Relaxed structures: Fm-3m CeO2(110) on Pnma SrTa2O6(100)

2 cells of CeO2(110) on 1 of SrTa2O6(100), with [001] along [001]; the film is strained by +3.4% and −0.6% in the plane and −0.6% along its normal. The learned potential PET-MAD placed the film on the substrate, for up to three pairs of terminations. DFT then relaxed up to 6 Å on each side of the interface, with the rest of the substrate held and the rest of the film rigid, and the same atoms of each slab alone.

The interface (20 Ce, 88 O, 8 Sr and 16 Ta atoms), relaxed in r2SCAN+rVV10:
132
Lattice="5.6083 0 0 0 7.6219 0 0 0 56" pbc="T T F"
O 3.246 0.171 7.594
O 3.256 3.652 7.598
Sr 4.843 1.908 7.987
O 1.987 5.719 9.041
Ta 2.438 3.85 9.187
Ta 2.435 7.589 9.185
O 0.524 0.361 9.567
O 2.75 1.909 9.551
O 0.526 3.454 9.566
O 3.594 4.256 10.66
O 3.592 7.184 10.659
Ta 5.375 0.009 11.324
Ta 5.375 3.795 11.324
O 0.252 5.718 11.317
O 4.867 1.907 11.495
Sr 2.585 5.718 12.524
O 1.221 0.266 12.623
O 1.223 3.549 12.622
O 4.384 4.075 13.159
O 4.384 7.357 13.159
Sr 3.018 1.905 13.329
O 0.789 5.716 14.323
O 5.426 1.905 14.51
Ta 0.212 3.841 14.462
Ta 0.212 7.592 14.462
O 2.023 0.383 15.235
O 2.023 3.428 15.235
O 4.827 4.194 16.055
O 4.827 7.239 16.055
Ta 3.016 0.03 16.828
Ta 3.016 3.781 16.828
O 2.621 5.716 16.78
O 3.594 1.905 16.967
Sr 0.214 5.716 17.961
O 1.58 0.264 18.131
O 1.58 3.547 18.131
O 4.028 4.075 18.662
O 4.028 7.357 18.662
Sr 5.394 1.905 18.831
O 2.015 5.716 19.825
O 2.987 1.905 20.013
Ta 2.592 3.841 19.964
Ta 2.592 7.592 19.964
O 0.781 0.383 20.737
O 0.781 3.428 20.737
O 3.586 4.194 21.557
O 3.586 7.239 21.557
Ta 5.396 0.03 22.331
Ta 5.396 3.781 22.331
O 0.183 5.716 22.282
O 4.819 1.905 22.469
Sr 2.59 5.716 23.463
O 1.224 0.264 23.633
O 1.224 3.547 23.633
Sr 3.026 1.906 24.249
O 4.392 4.079 24.179
O 4.392 7.354 24.178
O 0.748 5.717 25.303
O 5.374 1.905 25.488
Ta 0.24 3.838 25.472
Ta 0.236 7.611 25.473
O 2.041 0.433 26.117
O 2.04 3.373 26.117
O 5.066 4.157 27.222
O 5.065 7.273 27.22
O 2.861 5.714 27.271
Ta 3.17 0.018 27.587
Ta 3.171 3.786 27.587
O 3.59 1.903 27.763
O 2.393 3.939 29.233
O 2.392 7.489 29.233
Sr 0.603 5.713 29.294
O 4.499 5.712 31.154
O 4.397 1.902 31.407
O 1.738 5.713 31.436
Ce 3.081 0.045 31.516
O 1.765 1.903 31.504
Ce 3.081 3.762 31.517
Ce 0.29 1.903 33.207
Ce 0.294 5.714 33.214
O 1.684 3.818 33.306
O 4.499 3.85 33.266
O 1.684 7.609 33.305
O 4.499 7.576 33.265
O 1.684 1.902 35.19
O 4.48 1.902 35.163
Ce 3.086 3.812 35.212
O 1.681 5.713 35.187
O 4.482 5.713 35.193
Ce 3.086 7.617 35.212
Ce 0.284 1.902 37.08
O 1.686 3.808 37.08
O 4.49 3.808 37.08
Ce 0.284 5.713 37.08
O 1.686 7.619 37.08
O 4.49 7.619 37.08
O 1.686 1.902 38.985
O 4.49 1.902 38.985
Ce 3.088 3.808 38.985
O 1.686 5.713 38.985
O 4.49 5.713 38.985
Ce 3.088 7.619 38.985
Ce 0.284 1.902 40.89
O 1.686 3.808 40.89
O 4.49 3.808 40.89
Ce 0.284 5.713 40.89
O 1.686 7.619 40.89
O 4.49 7.619 40.89
O 1.686 1.902 42.795
O 4.49 1.902 42.795
Ce 3.088 3.808 42.795
O 1.686 5.713 42.795
O 4.49 5.713 42.795
Ce 3.088 7.619 42.795
Ce 0.284 1.908 44.631
Ce 0.284 5.719 44.631
O 1.683 3.807 44.688
O 4.496 3.808 44.688
O 1.683 7.618 44.688
O 4.496 7.619 44.688
O 1.673 1.902 46.585
O 4.483 1.903 46.59
O 1.673 5.713 46.585
O 4.483 5.714 46.59
Ce 3.085 0 46.714
Ce 3.085 3.81 46.714
Ce 0.282 1.905 48.306
Ce 0.282 5.716 48.306
O 1.596 3.801 48.448
O 1.596 7.612 48.448
O 4.587 3.806 48.452
O 4.587 7.617 48.452

The strained slab of Fm-3m CeO2(110) alone (20 Ce and 40 O atoms), relaxed in r2SCAN+rVV10:
60
Lattice="5.6083 0 0 0 7.6219 0 0 0 30.24" pbc="T T F"
O 1.767 1.898 6.595
O 4.386 1.897 6.595
O 1.767 5.709 6.595
O 4.386 5.708 6.595
Ce 3.077 3.807 6.742
Ce 3.077 7.618 6.742
Ce 0.272 1.899 8.356
Ce 0.272 5.71 8.356
O 1.678 3.805 8.462
O 4.476 3.805 8.462
O 1.678 7.616 8.462
O 4.476 7.616 8.462
O 1.678 1.899 10.362
O 4.474 1.899 10.362
Ce 3.077 3.805 10.4
O 1.678 5.71 10.362
O 4.474 5.71 10.362
Ce 3.077 7.616 10.4
Ce 0.273 1.9 12.261
O 1.675 3.805 12.261
O 4.479 3.805 12.261
Ce 0.273 5.711 12.261
O 1.675 7.616 12.261
O 4.479 7.616 12.261
O 1.675 1.9 14.166
O 4.479 1.9 14.166
Ce 3.077 3.805 14.166
O 1.675 5.711 14.166
O 4.479 5.711 14.166
Ce 3.077 7.616 14.166
Ce 0.273 1.9 16.071
O 1.675 3.805 16.071
O 4.479 3.805 16.071
Ce 0.273 5.711 16.071
O 1.675 7.616 16.071
O 4.479 7.616 16.071
O 1.675 1.9 17.976
O 4.479 1.9 17.976
Ce 3.077 3.805 17.976
O 1.675 5.711 17.976
O 4.479 5.711 17.976
Ce 3.077 7.616 17.976
Ce 0.273 1.905 19.812
Ce 0.273 5.716 19.812
O 1.672 3.804 19.869
O 4.486 3.805 19.869
O 1.672 7.615 19.869
O 4.486 7.616 19.869
O 1.663 1.899 21.766
O 4.472 1.9 21.771
O 1.663 5.71 21.766
O 4.472 5.711 21.771
Ce 3.074 3.808 21.896
Ce 3.074 7.619 21.896
Ce 0.271 1.903 23.488
Ce 0.271 5.713 23.488
O 1.585 3.798 23.63
O 4.576 3.803 23.633
O 1.585 7.609 23.63
O 4.576 7.614 23.633
